Relaxed crystal structures

Na3BiMg2O6 (C2/m), relaxed in r2SCAN+rVV10:
{"group": "C2/m", "cell": {"a": 5.41, "b": 9.374, "c": 5.674, "beta": 108.44}, "sites": [["Na", "2a", 0, 0, 0], ["Na", "4g", 0, 0.3278, 0], ["Bi", "2d", 0, 0.5, 0.5], ["Mg", "4h", 0, 0.1664, 0.5], ["O", "4i", 0.2394, 0, 0.7098], ["O", "8j", 0.2351, 0.3346, 0.7093]]}

Na3Mg2SbO6 (C2/m), relaxed in r2SCAN+rVV10:
{"group": "C2/m", "cell": {"a": 5.311, "b": 9.194, "c": 5.626, "beta": 108.38}, "sites": [["Na", "2a", 0, 0, 0], ["Na", "4g", 0, 0.3277, 0], ["Sb", "2d", 0, 0.5, 0.5], ["Mg", "4h", 0, 0.1663, 0.5], ["O", "4i", 0.251, 0, 0.7039], ["O", "8j", 0.227, 0.3411, 0.7046]]}

Mg2CdO3 (Immm), relaxed in r2SCAN+rVV10:
{"group": "Immm", "cell": {"a": 3.073, "b": 9.355, "c": 4.429}, "sites": [["Cd", "2a", 0, 0, 0], ["Mg", "4g", 0, 0.3316, 0], ["O", "2c", 0.5, 0.5, 0], ["O", "4h", 0, 0.3148, 0.5]]}
